Relaxed point defects in MgNb4O10 (P1)

Each is one defect in a periodic cell, named by the atoms that it adds and removes. Nearby atoms may have rearranged, and its site needn't be the most stable one. Unless it was free, the lattice is the bulk crystal's, which may come from another functional.

One interstitial Nb atom (Mg5Nb21O50, charge +1), loosely relaxed in r2SCAN:
76
Lattice="7.4833 1.5726 6.2622 2.5916 -7.1868 -6.2938 7.6394 4.0335 -6.2729" pbc="T T T"
O 9.358 -2.514 -10.516
O 11.002 -0.707 -9.273
Nb 10.085 -2.487 -8.274
O 9.073 -4.046 -8.096
O 8.546 -1.284 -8.052
O 13.523 -1.378 -7.967
O 9.076 1.56 -8.043
O 12.005 0.471 -6.672
O 6.881 -5.155 -6.607
O 10.879 -2.272 -6.593
O 6.93 0.461 -6.614
O 5.821 -2.254 -6.496
Nb 5.208 -4.23 -6.357
Mg 7.619 -1.463 -6.331
Mg 12.634 -1.531 -6.189
O 8.479 -2.999 -5.579
O 4.109 -5.865 -5.425
O 3.59 -3.172 -5.382
O 13.625 -3.057 -5.401
O 8.567 2.638 -5.354
O 9.036 -0.391 -5.232
O 14.082 -0.403 -5.244
Nb 12.686 0.942 -4.941
Nb 7.735 0.974 -4.943
Nb 7.952 -4.59 -4.609
Nb 10.025 -2.108 -4.578
Nb 15.185 -1.998 -4.578
Nb 10.203 3.645 -4.511
Nb 5.177 -1.868 -4.396
O 5.981 -3.848 -4.294
O 11.147 -3.875 -4.152
O 11.705 -0.998 -4.235
O 6.029 1.765 -4.156
O 6.742 -0.851 -4.121
O 11.004 1.754 -4.139
O 13.431 0.934 -2.965
O 14.122 -1.793 -2.893
O 3.412 0.863 -2.9
O 8.382 0.899 -2.92
O 9.051 3.801 -2.861
O 3.985 -1.85 -2.807
O 9.048 -1.787 -2.834
O 8.276 -4.815 -2.697
Nb 9.938 -3.682 -2.479
Nb 4.932 -3.744 -2.355
Nb 5.007 1.943 -2.409
Nb 9.97 1.92 -2.351
Nb 14.99 1.97 -2.334
Nb 12.479 -0.892 -2.181
Nb 2.436 -0.913 -1.959
Nb 7.496 -0.902 -1.969
O 6.483 -2.48 -1.927
Nb 12.479 4.615 -1.895
O 11.542 -2.65 -1.741
O 10.943 0.199 -1.732
O 5.953 0.278 -1.701
O 11.53 3.031 -1.742
O 9.348 -3.54 -0.377
O 3.255 -0.627 -0.269
O 9.431 1.995 -0.342
O 13.375 4.925 -0.26
O 8.295 -0.686 -0.249
Mg 10.122 -5.527 -0.064
Mg 10.123 0.005 0.04
Mg 5.047 0.132 0.058
O 5.919 -1.442 0.916
O 6.485 1.219 1.02
O 11.5 1.082 1.072
Nb 9.875 -3.129 1.357
Nb 10.121 2.506 1.356
Nb 7.55 -0.387 1.75
O 9.148 0.609 2.089
O 4.113 0.68 2.14
O 8.322 -2.31 2.155
O 6.41 -0.225 3.426
O 8.379 1.822 4.472

One interstitial Nb atom (Mg5Nb21O50, charge +3), loosely relaxed in r2SCAN:
76
Lattice="7.4833 1.5726 6.2622 2.5916 -7.1868 -6.2938 7.6394 4.0335 -6.2729" pbc="T T T"
O 9.287 -2.518 -10.434
O 10.948 -0.709 -9.2
Nb 10.086 -2.58 -8.285
O 9.03 -4.083 -8.057
O 13.526 -1.361 -7.989
O 8.527 -1.317 -8.019
O 9.105 1.544 -8.03
O 6.791 -5.224 -6.727
O 10.837 -2.28 -6.568
O 5.864 -2.213 -6.569
O 6.974 0.399 -6.626
O 11.973 0.399 -6.613
Mg 2.609 -7.119 -6.264
Mg 7.666 -1.559 -6.238
Mg 12.65 -1.564 -6.207
Nb 5.026 -4.23 -6.043
O 13.562 -3.07 -5.365
O 4.092 -5.995 -5.333
O 8.471 -3.085 -5.319
O 14.073 -0.43 -5.26
O 8.525 2.578 -5.348
O 9.034 -0.443 -5.245
Nb 2.463 -4.676 -4.865
Nb 7.52 -4.646 -4.872
Nb 7.715 0.946 -4.855
Nb 12.782 0.946 -4.836
Nb 15.204 -2.004 -4.606
Nb 5.021 -1.804 -4.618
Nb 10.126 -1.99 -4.546
Nb 10.171 3.582 -4.546
O 6.708 -0.964 -4.16
O 11.729 -0.99 -4.19
O 5.988 1.718 -4.181
O 11.026 1.717 -4.176
O 10.948 -3.897 -4.131
O 5.753 -3.819 -4.034
O 3.347 0.833 -2.98
O 8.409 0.881 -2.952
O 8.346 -4.768 -2.93
O 4.032 -1.914 -2.864
O 14.091 -1.826 -2.92
O 13.45 0.927 -2.927
O 9.05 3.782 -2.875
O 9.047 -1.83 -2.84
Nb 9.933 -3.705 -2.355
Nb 4.94 1.9 -2.424
Nb 10.018 1.923 -2.378
Nb 4.852 -3.769 -2.192
Nb 15.068 1.896 -2.229
Nb 12.506 -0.945 -2.109
Nb 7.413 -0.992 -2.049
Nb 2.419 -0.913 -2.017
Nb 12.551 4.678 -2.039
O 6.451 -2.536 -1.807
O 5.932 0.248 -1.779
O 10.979 0.218 -1.792
O 11.557 3.124 -1.826
O 11.559 -2.672 -1.674
O 9.376 2.039 -0.386
O 9.357 -3.594 -0.343
O 3.211 -0.69 -0.314
O 8.235 -0.644 -0.308
O 13.331 4.926 -0.335
Mg 4.995 0.058 -0.051
Mg 10.047 0.085 -0.075
O 5.889 -1.464 0.858
O 10.883 -1.387 0.877
O 6.421 1.184 0.975
O 11.461 1.206 0.964
Nb 9.995 2.558 1.333
Nb 7.498 -0.247 1.547
O 4.113 0.634 2.103
O 9.115 0.64 2.06
O 8.268 -2.118 2.202
O 6.515 -0.367 3.336
O 8.35 1.788 4.517

One interstitial Nb atom (Mg5Nb21O50, charge +5), loosely relaxed in r2SCAN:
76
Lattice="7.4833 1.5726 6.2622 2.5916 -7.1868 -6.2938 7.6394 4.0335 -6.2729" pbc="T T T"
O 9.29 -2.477 -10.51
O 10.966 -0.704 -9.22
Nb 10.117 -2.459 -8.344
O 9.123 -4.03 -8.117
O 9.044 1.499 -8.11
O 8.488 -1.351 -8.016
O 13.562 -1.312 -8.037
O 6.951 -5.169 -6.657
O 10.9 -2.215 -6.655
O 5.796 -2.255 -6.578
O 6.931 0.408 -6.631
O 11.964 0.496 -6.605
Mg 12.703 -1.461 -6.26
Mg 7.624 -1.569 -6.233
O 3.981 -5.977 -5.379
O 8.546 -3.085 -5.379
O 13.569 -2.991 -5.381
O 14.196 -0.249 -5.354
O 8.498 2.595 -5.43
O 9.042 -0.414 -5.267
Nb 2.533 -4.608 -4.883
Nb 7.539 -4.649 -4.94
Nb 7.736 0.97 -4.894
Nb 12.322 0.974 -4.802
Nb 10.07 3.849 -4.732
Nb 5.102 -1.956 -4.565
Nb 10.13 -2.021 -4.641
Nb 15.215 -2.018 -4.561
O 11.044 -3.878 -4.26
O 6.703 -0.971 -4.194
O 11.767 -0.919 -4.237
O 6 1.755 -4.159
O 5.905 -3.876 -4.139
O 10.831 1.931 -4.115
O 8.402 -4.778 -3.011
O 8.412 0.939 -2.951
O 13.355 0.895 -2.975
O 4.012 -1.823 -2.869
O 9.071 -1.825 -2.936
O 14.075 -1.825 -2.899
O 3.386 0.897 -2.937
O 9.117 3.682 -2.949
Nb 10.008 -3.726 -2.503
Nb 4.921 -3.683 -2.347
Nb 5.032 1.958 -2.332
Nb 7.499 -0.897 -2.155
Nb 14.927 1.831 -2.238
Nb 9.946 1.925 -2.117
Nb 2.398 -1.004 -2.02
Nb 12.523 -0.984 -2.024
Nb 12.487 4.682 -2.017
O 11.466 -2.483 -1.818
O 5.941 0.214 -1.8
O 10.928 0.279 -1.778
O 11.494 3.116 -1.785
O 6.564 -2.608 -1.701
O 9.252 -3.648 -0.489
O 3.218 -0.664 -0.277
O 8.244 -0.665 -0.293
O 9.364 1.97 -0.327
O 13.273 4.922 -0.318
Mg 10.017 -5.559 -0.116
Mg 5.056 -0.007 -0.065
Mg 10.076 0.028 0.037
Nb 7.571 -2.725 0.175
O 5.886 -1.572 0.9
O 10.932 -1.482 0.911
O 6.385 1.102 1
O 11.481 1.148 0.988
Nb 10.228 2.557 1.477
Nb 7.508 -0.234 1.718
O 9.162 0.626 2.103
O 4.05 0.654 2.099
O 8.209 -2.263 2.199
O 6.457 -0.314 3.415
O 8.405 1.824 4.464

One interstitial Nb atom (Mg5Nb21O50, charge -1), loosely relaxed in r2SCAN:
76
Lattice="7.4833 1.5726 6.2622 2.5916 -7.1868 -6.2938 7.6394 4.0335 -6.2729" pbc="T T T"
O 9.339 -2.554 -10.487
O 11.08 -0.741 -9.279
Nb 10.104 -2.496 -8.297
O 9.108 -4.063 -8.094
O 8.607 -1.275 -8.112
O 9.138 1.583 -7.959
O 13.549 -1.362 -7.949
O 12.095 0.511 -6.679
O 6.829 -5.168 -6.583
O 5.753 -2.327 -6.602
O 10.89 -2.282 -6.605
O 6.912 0.475 -6.648
Mg 7.536 -1.499 -6.483
Mg 2.63 -7.167 -6.312
Nb 4.966 -4.306 -6.237
Mg 12.622 -1.472 -6.183
O 8.418 -2.99 -5.632
O 4.194 -6.059 -5.43
O 13.596 -3.006 -5.374
O 8.985 -0.425 -5.268
O 8.558 2.575 -5.315
O 14.111 -0.398 -5.148
Nb 7.666 0.918 -4.976
Nb 2.556 -4.766 -4.931
Nb 12.758 0.929 -4.827
Nb 7.896 -4.588 -4.649
Nb 9.942 -2.155 -4.616
Nb 15.191 -2.032 -4.493
Nb 5.135 -1.871 -4.502
Nb 10.244 3.557 -4.512
O 5.923 -3.886 -4.311
O 11.662 -1.018 -4.317
O 11.133 -3.85 -4.133
O 6.711 -0.88 -4.15
O 5.999 1.728 -4.108
O 11.037 1.691 -4.074
O 3.394 0.877 -2.897
O 8.382 0.872 -2.913
O 9.083 3.785 -2.869
O 14.066 -1.858 -2.769
O 4.003 -1.826 -2.843
O 9.054 -1.769 -2.84
O 13.522 0.949 -2.753
O 8.31 -4.828 -2.725
Nb 9.933 -3.664 -2.478
Nb 12.431 -0.67 -2.441
Nb 15.127 2.056 -2.415
Nb 4.956 -3.69 -2.315
Nb 9.932 1.913 -2.344
Nb 4.975 1.957 -2.338
Nb 2.465 -0.882 -1.986
Nb 7.487 -0.894 -1.966
O 6.563 -2.524 -1.944
Nb 12.48 4.612 -1.876
O 11.609 -2.555 -1.691
O 10.896 0.182 -1.669
O 5.94 0.262 -1.691
O 11.534 3.026 -1.74
O 9.397 -3.614 -0.392
O 3.269 -0.675 -0.276
O 8.307 -0.67 -0.282
O 9.4 2.042 -0.342
O 13.356 4.886 -0.219
Mg 10.075 0.06 0.105
Mg 5.021 0.163 0.056
O 5.926 -1.381 0.823
O 11.026 -1.453 0.942
O 6.467 1.281 1.005
O 11.516 1.191 1.057
Nb 10.108 2.538 1.361
Nb 7.493 -0.427 1.724
O 8.47 -2.182 2.082
O 9.13 0.641 2.059
O 4.122 0.641 2.164
O 6.432 -0.201 3.45
O 8.393 1.84 4.488

One interstitial Nb atom (Mg5Nb21O50, charge -3), loosely relaxed in r2SCAN:
76
Lattice="7.4833 1.5726 6.2622 2.5916 -7.1868 -6.2938 7.6394 4.0335 -6.2729" pbc="T T T"
O 9.268 -2.515 -10.391
O 10.867 -0.812 -9.003
Nb 9.969 -2.574 -8.153
O 9.103 -4.201 -8.096
O 13.507 -1.369 -8.036
O 8.46 -1.346 -7.975
O 11.953 0.407 -6.663
O 6.994 0.532 -6.689
O 7.031 -5.108 -6.582
O 5.744 -2.262 -6.627
O 10.896 -2.326 -6.531
Mg 12.653 -1.569 -6.247
Mg 7.462 -1.416 -6.241
O 8.496 -2.948 -5.688
O 8.464 2.666 -5.472
O 13.592 -3.059 -5.356
O 14.228 -0.474 -5.411
O 3.969 -5.921 -5.318
O 8.991 -0.375 -5.117
Nb 12.57 0.81 -4.917
Nb 7.82 -4.534 -4.774
Nb 7.662 0.947 -4.819
Nb 2.808 -4.617 -4.658
Nb 4.865 -2.19 -4.622
Nb 9.979 -2.138 -4.548
Nb 15.246 -2.087 -4.497
Nb 10.047 3.605 -4.539
O 6.557 -1.009 -4.313
O 11.09 -3.906 -4.159
O 11.725 -1.041 -4.221
O 10.987 1.824 -4.205
O 6.15 -3.8 -4.103
O 5.939 1.659 -4.034
O 13.464 0.831 -3.016
O 14.056 -1.86 -2.867
O 3.325 0.837 -2.904
O 8.336 -4.874 -2.8
O 8.901 -1.862 -2.77
O 3.974 -1.818 -2.843
O 8.983 3.833 -2.815
O 8.39 0.948 -2.734
Nb 4.861 -3.697 -2.478
Nb 9.921 -3.646 -2.481
Nb 7.32 -0.678 -2.427
Nb 10.009 2.038 -2.423
Nb 4.843 1.907 -2.251
Nb 14.98 1.923 -2.347
Nb 12.428 -0.982 -2.066
Nb 2.408 -0.894 -1.963
O 1.481 -2.53 -1.939
O 10.934 0.252 -1.867
Nb 12.47 4.668 -1.941
O 11.503 -2.54 -1.761
O 6.507 -2.58 -1.663
O 11.544 3.058 -1.692
O 5.779 0.144 -1.609
O 9.326 2.032 -0.382
O 9.197 -3.597 -0.305
O 8.133 -0.763 -0.319
O 3.227 -0.66 -0.278
O 13.312 4.886 -0.252
Mg 9.917 0.069 -0.201
Mg 10.007 -5.44 -0.044
Nb 7.341 -2.752 0.053
Mg 4.97 0.143 0.196
O 10.791 -1.424 0.652
O 5.921 -1.455 0.966
O 11.408 1.117 0.99
O 6.49 1.209 1.105
Nb 10.096 2.48 1.299
Nb 7.538 -0.332 1.78
O 8.321 -2.343 1.969
O 4.035 0.611 2.087
O 9.134 0.65 2.093
O 6.376 -0.284 3.433
O 8.351 1.817 4.514

One interstitial Nb atom (Mg5Nb21O50, charge +6, atomic moments summing to 0.9 μB), loosely relaxed in r2SCAN:
76
Lattice="7.4833 1.5726 6.2622 2.5916 -7.1868 -6.2938 7.6394 4.0335 -6.2729" pbc="T T T"
O 9.285 -2.469 -10.515
O 10.978 -0.701 -9.22
Nb 10.139 -2.481 -8.356
O 9.121 -4.027 -8.129
O 9.04 1.492 -8.121
O 8.488 -1.346 -8.035
O 13.567 -1.31 -8.028
O 6.94 -5.165 -6.656
O 10.887 -2.218 -6.659
O 5.794 -2.254 -6.577
O 6.926 0.401 -6.643
O 11.982 0.501 -6.594
Mg 12.686 -1.469 -6.255
Mg 7.626 -1.582 -6.232
O 3.984 -5.967 -5.374
O 8.541 -3.089 -5.374
O 13.578 -2.991 -5.383
O 14.195 -0.282 -5.353
O 8.494 2.601 -5.424
O 9.033 -0.417 -5.279
Nb 2.531 -4.607 -4.872
Nb 7.496 -4.623 -4.939
Nb 7.754 0.976 -4.867
Nb 12.302 0.987 -4.777
Nb 10.07 3.859 -4.735
Nb 15.228 -2.053 -4.557
Nb 10.128 -2.019 -4.639
Nb 5.09 -1.939 -4.573
O 11.046 -3.87 -4.263
O 6.7 -0.969 -4.19
O 11.767 -0.914 -4.234
O 5.995 1.733 -4.162
O 5.889 -3.865 -4.124
O 10.815 1.941 -4.116
O 8.405 -4.799 -3.031
O 13.373 0.893 -2.984
O 8.426 0.953 -2.958
O 4.013 -1.816 -2.867
O 9.078 -1.827 -2.932
O 14.084 -1.833 -2.901
O 3.385 0.887 -2.943
O 9.132 3.687 -2.942
Nb 10.012 -3.724 -2.5
Nb 4.916 -3.666 -2.327
Nb 5.021 1.946 -2.326
Nb 7.504 -0.866 -2.181
Nb 14.944 1.811 -2.197
Nb 9.976 1.932 -2.1
Nb 2.397 -1.004 -2.015
Nb 12.53 -0.993 -2.029
Nb 12.489 4.705 -2.029
O 11.473 -2.488 -1.821
O 5.953 0.231 -1.783
O 10.932 0.278 -1.78
O 11.515 3.121 -1.794
O 6.606 -2.605 -1.668
O 9.256 -3.64 -0.498
O 3.212 -0.667 -0.271
O 9.352 1.954 -0.325
O 13.283 4.918 -0.334
O 8.226 -0.777 -0.222
Mg 10.022 -5.555 -0.118
Mg 5.05 -0.017 -0.063
Mg 10.055 0 0.023
Nb 7.534 -2.817 0.198
O 5.888 -1.579 0.912
O 10.924 -1.488 0.916
O 6.405 1.141 0.954
O 11.463 1.137 0.979
Nb 10.221 2.56 1.472
Nb 7.479 -0.149 1.711
O 8.197 -2.157 2.136
O 4.068 0.655 2.084
O 9.139 0.66 2.114
O 6.485 -0.352 3.384
O 8.408 1.826 4.464

One interstitial O atom (Mg5Nb20O51, charge +2), loosely relaxed in r2SCAN:
76
Lattice="7.4833 1.5726 6.2622 2.5916 -7.1868 -6.2938 7.6394 4.0335 -6.2729" pbc="T T T"
O 9.185 -2.474 -10.393
O 10.959 -0.706 -9.211
Nb 10.02 -2.598 -8.269
O 9.127 -4.186 -8.18
O 13.582 -1.356 -8.06
O 8.494 -1.301 -8.028
O 9.002 1.606 -8.012
O 6.893 0.421 -6.658
O 12.013 0.457 -6.673
O 7.005 -5.156 -6.643
O 5.776 -2.226 -6.61
O 10.856 -2.234 -6.575
Mg 7.554 -1.515 -6.257
Mg 12.647 -1.546 -6.314
O 8.568 -3.113 -5.873
O 13.509 -3.087 -5.407
O 14.077 -0.459 -5.324
O 8.442 2.566 -5.331
O 3.901 -6.023 -5.215
O 8.908 -0.41 -5.215
Nb 2.493 -4.68 -4.878
Nb 12.591 0.986 -4.932
Nb 7.545 1.011 -4.839
Nb 7.787 -4.408 -4.723
Nb 10.063 -1.942 -4.669
Nb 15.123 -1.895 -4.718
Nb 4.975 -1.976 -4.583
Nb 10.123 3.724 -4.533
O 5.974 -3.808 -4.217
O 10.897 -3.823 -4.189
O 11.694 -0.935 -4.241
O 10.931 1.772 -4.235
O 6.571 -0.906 -4.143
O 5.864 1.856 -4.132
O 8.457 -2.714 -3.582
O 14.22 -1.98 -2.954
O 13.519 0.826 -3.049
O 3.374 0.862 -2.956
O 8.359 0.873 -2.979
O 8.447 -4.954 -2.885
O 3.953 -1.842 -2.856
O 9.02 3.809 -2.844
Nb 4.903 -3.718 -2.393
Nb 9.979 -3.484 -2.353
Nb 9.997 1.929 -2.392
Nb 7.545 -1.098 -2.197
Nb 15.036 1.906 -2.238
Nb 12.601 -0.93 -2.107
Nb 4.934 1.773 -2.144
Nb 2.395 -0.865 -1.991
Nb 12.531 4.664 -2.049
O 9.421 -1.491 -1.904
O 11.151 0.361 -1.853
O 11.518 3.113 -1.858
O 6.495 -2.537 -1.787
O 11.711 -2.522 -1.845
O 5.91 0.196 -1.699
O 9.358 1.995 -0.426
O 9.332 -3.63 -0.332
O 3.172 -0.608 -0.274
O 8.027 -0.502 -0.251
Mg 10.026 -0.187 -0.339
O 13.334 4.905 -0.294
Mg 10.099 -5.549 -0.099
Mg 4.98 0.1 0.134
O 5.852 -1.47 0.934
O 10.873 -1.518 0.877
O 11.348 1.085 0.973
O 6.418 1.237 1.062
Nb 10.013 2.47 1.304
Nb 7.529 -0.228 1.555
O 4.084 0.668 2.084
O 8.335 -2.101 2.181
O 9.052 0.709 2.179
O 6.462 -0.436 3.335
O 8.411 1.956 4.503

One interstitial O atom (Mg5Nb20O51, charge +4), loosely relaxed in r2SCAN:
76
Lattice="7.4833 1.5726 6.2622 2.5916 -7.1868 -6.2938 7.6394 4.0335 -6.2729" pbc="T T T"
Mg 10.222 -3.13 -12.512
O 9.277 -2.492 -10.473
O 11.105 -1.016 -9.186
Nb 10.06 -2.544 -8.337
O 9.091 -4.111 -8.092
O 8.538 -1.379 -8.028
O 13.606 -1.266 -8.033
O 9.04 1.504 -8.015
O 6.922 -5.274 -6.68
O 10.853 -2.278 -6.589
O 5.783 -2.222 -6.584
O 6.921 0.447 -6.61
O 11.959 0.462 -6.606
Mg 7.57 -1.538 -6.261
Mg 12.642 -1.497 -6.342
O 8.464 -3.099 -5.388
O 13.481 -3.036 -5.387
O 3.987 -6.02 -5.27
O 9.017 -0.445 -5.279
O 14.049 -0.39 -5.292
O 8.438 2.507 -5.304
Nb 7.425 1.002 -4.864
Nb 7.659 -4.704 -4.805
Nb 12.478 0.991 -4.839
Nb 10.118 3.767 -4.755
Nb 2.715 -4.466 -4.703
Nb 10.076 -1.861 -4.731
Nb 15.138 -1.765 -4.72
Nb 4.986 -1.961 -4.525
O 5.889 -3.835 -4.163
O 10.938 -3.748 -4.158
O 6.653 -0.944 -4.177
O 11.691 -0.927 -4.219
O 5.837 1.906 -4.133
O 10.914 1.897 -4.066
O 3.311 -2.807 -3.48
O 8.45 -4.748 -2.983
O 8.44 0.796 -3.008
O 13.424 0.795 -2.991
O 3.352 0.868 -2.95
O 9.199 -1.982 -2.935
O 14.19 -1.949 -2.937
O 9.093 3.545 -2.928
Nb 4.949 -3.566 -2.336
Nb 15.049 1.922 -2.344
Nb 10.107 -3.819 -2.163
O 4.517 -1.433 -2.231
Nb 2.598 -1.158 -2.249
Nb 4.967 1.871 -2.172
Nb 9.903 1.864 -2.199
Nb 7.6 -1.023 -2.088
Nb 12.553 -0.944 -2.038
Nb 12.429 4.627 -2.004
O 11.63 -2.544 -1.906
O 6.675 -2.573 -1.785
O 10.956 0.23 -1.786
O 6.109 0.377 -1.79
O 11.471 3.089 -1.716
O 9.5 -3.613 -0.387
O 9.346 1.959 -0.367
O 3.101 -0.684 -0.267
O 8.232 -0.676 -0.338
O 13.278 4.968 -0.265
Mg 5.049 -0.18 -0.208
Mg 10.05 0.014 0.004
O 11.037 -1.58 0.496
O 5.868 -1.564 0.922
O 6.295 1.049 0.999
O 11.341 1.131 1.087
Nb 10.032 2.599 1.457
Nb 7.462 -0.418 1.712
O 8.4 -2.277 2.059
O 4.002 0.653 2.204
O 9.026 0.656 2.153
O 6.374 -0.307 3.406
O 8.437 1.773 4.538

One interstitial O atom (Mg5Nb20O51, charge -2), loosely relaxed in r2SCAN:
76
Lattice="7.4833 1.5726 6.2622 2.5916 -7.1868 -6.2938 7.6394 4.0335 -6.2729" pbc="T T T"
O 9.238 -2.531 -10.458
O 10.962 -0.738 -9.247
Nb 10.025 -2.496 -8.309
O 9.042 -4.067 -8.114
O 8.507 -1.307 -8.071
O 13.583 -1.365 -8.02
O 9.102 1.464 -8.043
O 6.91 -5.194 -6.711
O 6.907 0.445 -6.669
O 12.069 0.447 -6.66
O 10.851 -2.251 -6.619
O 5.842 -2.322 -6.522
Mg 7.623 -1.531 -6.333
Mg 12.658 -1.498 -6.25
O 8.479 -3.071 -5.411
O 13.521 -3.088 -5.386
O 8.48 2.539 -5.393
O 3.925 -6.063 -5.267
O 9 -0.453 -5.3
O 14.103 -0.428 -5.257
Nb 2.543 -4.705 -4.962
Nb 7.561 -4.675 -4.986
Nb 7.637 0.896 -4.951
Nb 12.851 1.02 -4.904
Nb 10.14 -1.98 -4.576
Nb 15.152 -2.019 -4.568
Nb 10.119 3.594 -4.562
Nb 5.105 -2.031 -4.494
O 11.703 -0.968 -4.28
O 5.878 -3.972 -4.217
O 10.958 -3.901 -4.227
O 6.665 -0.936 -4.215
O 5.956 1.709 -4.192
O 11.021 1.725 -4.22
O 13.483 2.565 -3.773
O 8.338 -4.687 -3.019
O 3.359 0.831 -2.975
O 8.403 0.853 -2.974
O 13.995 -1.974 -2.9
O 9.031 -1.812 -2.894
O 13.436 0.534 -2.866
O 9.02 3.736 -2.868
O 3.986 -1.863 -2.825
Nb 9.958 -3.694 -2.432
Nb 4.93 1.884 -2.421
Nb 10.015 1.892 -2.415
Nb 14.914 1.997 -2.434
Nb 4.907 -3.751 -2.348
O 6.539 -2.594 -2.064
Nb 2.364 -0.989 -2.039
Nb 7.446 -0.985 -1.965
Nb 12.523 -0.967 -1.96
Nb 12.58 4.649 -2.036
O 11.474 -2.532 -1.847
O 5.948 0.237 -1.81
O 10.955 0.194 -1.759
O 11.571 3.081 -1.834
O 9.336 -3.613 -0.408
O 9.415 2.001 -0.403
O 3.175 -0.676 -0.33
O 8.341 -0.664 -0.316
O 13.26 4.945 -0.27
Mg 10.052 -5.594 -0.081
Mg 4.986 0.02 -0.102
Mg 10.102 0.012 0.012
O 6.061 -1.556 0.268
O 10.96 -1.521 0.906
O 6.334 1.11 0.998
O 11.456 1.092 1.033
Nb 10.056 2.451 1.328
Nb 7.4 -0.443 1.652
O 8.37 -2.294 2.088
O 4.045 0.614 2.086
O 9.076 0.593 2.075
O 6.756 0.151 3.67
O 8.433 1.898 4.533

One interstitial O atom (Mg5Nb20O51, charge -4), loosely relaxed in r2SCAN:
76
Lattice="7.4833 1.5726 6.2622 2.5916 -7.1868 -6.2938 7.6394 4.0335 -6.2729" pbc="T T T"
O 9.24 -2.529 -10.48
O 10.934 -0.995 -9.078
Nb 10.052 -2.521 -8.175
O 13.491 -1.32 -8.06
O 9.039 -4.111 -8.033
O 8.494 -1.367 -7.914
O 11.971 0.456 -6.657
O 6.898 -5.154 -6.639
O 5.922 -2.203 -6.565
O 7.095 0.491 -6.576
O 10.881 -2.313 -6.478
Mg 12.663 -1.515 -6.288
Mg 7.637 -1.441 -6.101
O 8.45 2.646 -5.601
O 13.512 -3.077 -5.383
O 8.506 -3.051 -5.293
O 14.089 -0.453 -5.288
O 3.973 -5.99 -5.192
O 9.1 -0.419 -5.15
Nb 7.578 -4.693 -4.916
Nb 2.749 -4.559 -4.875
Nb 12.728 0.914 -4.932
Nb 7.822 1.024 -4.76
Nb 4.975 -1.999 -4.6
Nb 15.189 -2 -4.569
Nb 10.168 -2.017 -4.45
Nb 9.992 3.494 -4.547
O 10.915 -3.964 -4.204
O 5.913 -3.87 -4.152
O 6.652 -1.004 -4.161
O 11.76 -0.939 -4.228
O 11.141 1.736 -4.173
O 6.033 1.755 -4.127
O 3.408 -3.025 -3.775
O 3.335 0.936 -2.983
O 8.347 -4.751 -2.938
O 14.088 -1.824 -2.88
O 13.484 0.842 -2.931
O 9.022 -1.855 -2.783
O 8.31 0.736 -2.802
O 8.93 3.684 -2.816
O 4.316 -1.417 -2.605
Nb 9.936 1.904 -2.515
Nb 4.808 -3.608 -2.406
Nb 4.941 1.92 -2.365
Nb 9.936 -3.729 -2.347
Nb 15.05 1.916 -2.292
O 11.576 -2.568 -2.084
Nb 7.377 -0.998 -1.967
Nb 12.51 -0.957 -1.95
Nb 2.519 -0.916 -2.004
Nb 12.412 4.667 -2.03
O 11.008 0.243 -1.864
O 6.496 -2.611 -1.753
O 1.541 -2.499 -1.842
O 11.484 3.105 -1.767
O 5.945 0.29 -1.641
O 9.438 -3.54 -0.379
O 9.336 1.995 -0.413
O 3.211 -0.651 -0.257
O 8.238 -0.7 -0.279
O 13.252 4.97 -0.324
Mg 10.044 0.037 -0.166
Mg 10.001 -5.445 -0.029
Mg 4.992 0.055 0.081
O 11.114 -1.534 0.257
O 5.936 -1.474 0.882
O 11.371 1.113 0.988
O 6.388 1.152 1.087
Nb 9.988 2.496 1.285
Nb 7.538 -0.449 1.774
O 8.414 -2.309 2.126
O 4.031 0.585 2.11
O 9.089 0.643 2.109
O 6.412 -0.296 3.453
O 8.408 1.836 4.547

One interstitial O atom (Mg5Nb20O51, charge +3, atomic moments summing to 0.9 μB), loosely relaxed in r2SCAN:
76
Lattice="7.4833 1.5726 6.2622 2.5916 -7.1868 -6.2938 7.6394 4.0335 -6.2729" pbc="T T T"
O 9.198 -2.499 -10.39
O 10.966 -0.707 -9.229
Nb 10.004 -2.631 -8.327
O 9.131 -4.215 -8.19
O 13.595 -1.346 -8.077
O 8.497 -1.312 -8.043
O 9 1.609 -8.014
O 12.021 0.459 -6.679
O 6.991 -5.163 -6.641
O 5.756 -2.218 -6.623
O 10.879 -2.24 -6.623
O 6.926 0.409 -6.643
Mg 7.542 -1.526 -6.265
Mg 12.668 -1.538 -6.345
O 8.562 -3.131 -5.891
O 13.503 -3.08 -5.396
O 14.084 -0.446 -5.326
O 8.442 2.539 -5.317
O 3.915 -6.032 -5.219
O 8.946 -0.447 -5.238
Nb 2.507 -4.671 -4.861
Nb 12.579 0.998 -4.934
Nb 10.084 -1.929 -4.798
Nb 7.502 1.022 -4.819
Nb 7.797 -4.397 -4.703
Nb 15.105 -1.883 -4.731
Nb 4.977 -1.959 -4.579
Nb 10.139 3.738 -4.548
O 11.689 -0.943 -4.264
O 5.986 -3.79 -4.223
O 10.889 -3.776 -4.164
O 6.592 -0.917 -4.153
O 10.929 1.773 -4.228
O 5.864 1.844 -4.138
O 8.547 -2.655 -3.592
O 14.222 -1.982 -2.952
O 8.377 0.826 -3.001
O 13.51 0.826 -3.046
O 3.356 0.867 -2.956
O 8.45 -4.917 -2.87
O 3.947 -1.84 -2.855
O 9.015 3.794 -2.874
Nb 4.909 -3.713 -2.4
Nb 10 1.924 -2.381
Nb 9.968 -3.472 -2.277
Nb 7.55 -1.088 -2.176
Nb 15.048 1.898 -2.241
Nb 12.6 -0.923 -2.118
Nb 4.907 1.775 -2.13
Nb 12.534 4.659 -2.055
Nb 2.384 -0.859 -1.993
O 11.698 -2.523 -1.871
O 11.118 0.34 -1.868
O 11.51 3.114 -1.854
O 6.508 -2.536 -1.798
O 9.392 -1.552 -1.748
O 5.898 0.193 -1.712
O 9.359 2.008 -0.426
O 9.332 -3.691 -0.312
O 3.171 -0.607 -0.274
Mg 10.024 -0.167 -0.305
O 13.319 4.888 -0.289
O 7.998 -0.436 -0.245
Mg 10.091 -5.574 -0.066
Mg 4.992 0.097 0.121
O 5.857 -1.466 0.939
O 10.882 -1.522 0.881
O 11.338 1.096 0.98
O 6.406 1.251 1.079
Nb 10 2.481 1.317
Nb 7.516 -0.215 1.564
O 4.091 0.679 2.095
O 8.343 -2.103 2.184
O 9.043 0.723 2.186
O 6.461 -0.437 3.345
O 8.39 1.956 4.525
